Relaxed surfaces of TbIr2B2 (Fddd)

Miller indices refer to the conventional cell with roughly a = 5.8 Å, b = 9.3 Å, c = 10.9 Å. A slab's termination, or an adsorbate's site, needn't be the most stable one. Unless it was free, the lattice is the bulk crystal's, which may come from another functional.

A (111) slab with H added as an adsorbate (8 B, 1 H, 8 Ir and 4 Tb atoms), relaxed in RPBE with the first 10 atoms held:
21
Lattice="5.5296 0 0 -1.5648 5.9903 0 0 0 23.3084" pbc="T T F"
Tb 4.172 1.565 6.703
B 2.821 3.984 6.892
Ir 1.439 2.541 7.125
B 1.649 0.63 7.77
Ir 4.205 4.955 8.041
Ir 1.42 5.08 8.106
B -0.01 3.405 8.436
Ir 0.18 1.505 9.312
B 2.798 5.823 9.466
Tb 2.937 2.755 9.898
Tb 0.197 5.121 10.869
B 0.364 2.035 11.335
Ir 4.507 0.367 11.511
B 3.192 4.496 12.388
Ir 1.747 2.854 12.681
Ir 4.486 2.926 12.75
B 3.063 1.253 12.904
Ir 1.676 5.377 13.783
B 0.336 3.865 13.896
Tb 0.595 0.459 14.058
H 2.925 0.097 15.249

A (111) slab with H added as an adsorbate (8 B, 1 H, 8 Ir and 4 Tb atoms), relaxed in RPBE with the first 10 atoms held:
21
Lattice="5.5296 0 0 -1.5648 5.9903 0 0 0 23.3084" pbc="T T F"
Tb 4.172 1.565 6.703
B 2.821 3.984 6.892
Ir 1.439 2.541 7.125
B 1.649 0.63 7.77
Ir 4.205 4.955 8.041
Ir 1.42 5.08 8.106
B -0.01 3.405 8.436
Ir 0.18 1.505 9.312
B 2.798 5.823 9.466
Tb 2.937 2.755 9.898
Tb 0.194 5.048 10.966
B 0.297 2.028 11.344
Ir 4.524 0.317 11.482
B 3.083 4.402 12.409
Ir 1.679 2.706 12.722
Ir 4.431 2.865 12.753
B 3.019 1.173 12.97
Ir 1.581 5.237 13.648
Tb 0.457 0.249 14.135
B 0.295 3.639 14.232
H -0.012 3.115 15.314

A (111) slab with CH3 added as an adsorbate (8 B, 1 C, 3 H, 8 Ir and 4 Tb atoms), relaxed in RPBE with the first 10 atoms held:
24
Lattice="5.5296 0 0 -1.5648 5.9903 0 0 0 23.3084" pbc="T T F"
Tb 4.172 1.565 6.703
B 2.821 3.984 6.892
Ir 1.439 2.541 7.125
B 1.649 0.63 7.77
Ir 4.205 4.955 8.041
Ir 1.42 5.08 8.106
B -0.01 3.405 8.436
Ir 0.18 1.505 9.312
B 2.798 5.823 9.466
Tb 2.937 2.755 9.898
Tb 0.207 5.046 10.964
B 0.311 2.025 11.345
Ir 4.528 0.317 11.487
B 3.095 4.395 12.412
Ir 1.705 2.696 12.714
Ir 4.461 2.87 12.765
B 3.041 1.163 12.981
Ir 1.591 5.218 13.66
Tb 0.461 0.226 14.125
B 0.336 3.585 14.29
H 4.897 2.03 15.771
C 0.091 2.878 15.754
H 1.053 2.541 16.184
H -0.326 3.578 16.498

A (111) slab with CH3 added as an adsorbate (8 B, 1 C, 3 H, 8 Ir and 4 Tb atoms), relaxed in RPBE with the first 10 atoms held:
24
Lattice="5.5296 0 0 -1.5648 5.9903 0 0 0 23.3084" pbc="T T F"
Tb 4.172 1.565 6.703
B 2.821 3.984 6.892
Ir 1.439 2.541 7.125
B 1.649 0.63 7.77
Ir 4.205 4.955 8.041
Ir 1.42 5.08 8.106
B -0.01 3.405 8.436
Ir 0.18 1.505 9.312
B 2.798 5.823 9.466
Tb 2.937 2.755 9.898
Tb 0.21 5.116 10.93
B 0.345 2.043 11.329
Ir 4.515 0.363 11.498
B 3.185 4.498 12.425
Ir 1.741 2.819 12.682
Ir 4.462 2.896 12.728
B 3.052 1.207 12.958
B 0.307 3.977 13.782
Ir 1.765 5.351 13.822
Tb 0.554 0.42 14.086
C 2.568 5.913 15.806
H 4.467 0.98 15.937
H 3.391 5.238 16.134
H 1.803 5.792 16.585

A (111) slab (8 B, 8 Ir and 4 Tb atoms), relaxed in RPBE with the first 10 atoms held:
20
Lattice="5.5296 0 0 -1.5648 5.9903 0 0 0 23.3084" pbc="T T F"
Tb 4.172 1.565 6.703
B 2.821 3.984 6.892
Ir 1.439 2.541 7.125
B 1.649 0.63 7.77
Ir 4.205 4.955 8.041
Ir 1.42 5.08 8.106
B -0.01 3.405 8.436
Ir 0.18 1.505 9.312
B 2.798 5.823 9.466
Tb 2.937 2.755 9.898
Tb 0.197 5.079 10.914
B 0.336 2.013 11.342
Ir 4.519 0.339 11.496
B 3.143 4.427 12.371
Ir 1.717 2.751 12.702
Ir 4.46 2.878 12.767
B 3.054 1.212 13.045
Ir 1.698 5.291 13.684
B 0.315 3.849 13.914
Tb 0.523 0.272 14.108

A (111) slab with N added as an adsorbate (8 B, 8 Ir, 1 N and 4 Tb atoms), relaxed in RPBE with the first 10 atoms held:
21
Lattice="5.5296 0 0 -1.5648 5.9903 0 0 0 23.3084" pbc="T T F"
Tb 4.172 1.565 6.703
B 2.821 3.984 6.892
Ir 1.439 2.541 7.125
B 1.649 0.63 7.77
Ir 4.205 4.955 8.041
Ir 1.42 5.08 8.106
B -0.01 3.405 8.436
Ir 0.18 1.505 9.312
B 2.798 5.823 9.466
Tb 2.937 2.755 9.898
Tb 0.194 5.078 10.981
B 0.273 2.055 11.333
Ir 4.509 0.306 11.478
B 3.059 4.396 12.398
Ir 1.648 2.717 12.733
Ir 4.389 2.835 12.735
B 3.007 1.201 13.031
Ir 1.671 5.316 13.682
B 0.149 3.721 14.102
Tb 0.394 0.192 14.294
N 0.243 4.658 15.122

A (111) slab with O added as an adsorbate (8 B, 8 Ir, 1 O and 4 Tb atoms), relaxed in RPBE with the first 10 atoms held:
21
Lattice="5.5296 0 0 -1.5648 5.9903 0 0 0 23.3084" pbc="T T F"
Tb 4.172 1.565 6.703
B 2.821 3.984 6.892
Ir 1.439 2.541 7.125
B 1.649 0.63 7.77
Ir 4.205 4.955 8.041
Ir 1.42 5.08 8.106
B -0.01 3.405 8.436
Ir 0.18 1.505 9.312
B 2.798 5.823 9.466
Tb 2.937 2.755 9.898
Tb 0.178 5.15 11.047
B 0.278 2.098 11.29
Ir 4.501 0.352 11.492
B 3.074 4.455 12.439
Ir 1.723 2.745 12.613
Ir 4.464 2.911 12.693
B 3.027 1.199 12.95
Ir 1.516 5.243 13.66
Tb 0.326 0.506 14.348
B 0.453 3.475 14.374
O 0.221 2.518 15.292

A (111) slab with O added as an adsorbate (8 B, 8 Ir, 1 O and 4 Tb atoms), relaxed in RPBE with the first 10 atoms held:
21
Lattice="5.5296 0 0 -1.5648 5.9903 0 0 0 23.3084" pbc="T T F"
Tb 4.172 1.565 6.703
B 2.821 3.984 6.892
Ir 1.439 2.541 7.125
B 1.649 0.63 7.77
Ir 4.205 4.955 8.041
Ir 1.42 5.08 8.106
B -0.01 3.405 8.436
Ir 0.18 1.505 9.312
B 2.798 5.823 9.466
Tb 2.937 2.755 9.898
Tb 0.2 5.078 10.91
B 0.323 2.025 11.342
Ir 4.512 0.314 11.486
B 3.099 4.375 12.332
Ir 4.439 2.857 12.749
Ir 1.688 2.696 12.76
B 3.072 1.2 13.087
Ir 1.77 5.279 13.675
B 0.263 3.675 14.087
Tb 0.497 0.145 14.153
O 0.241 4.516 15.173
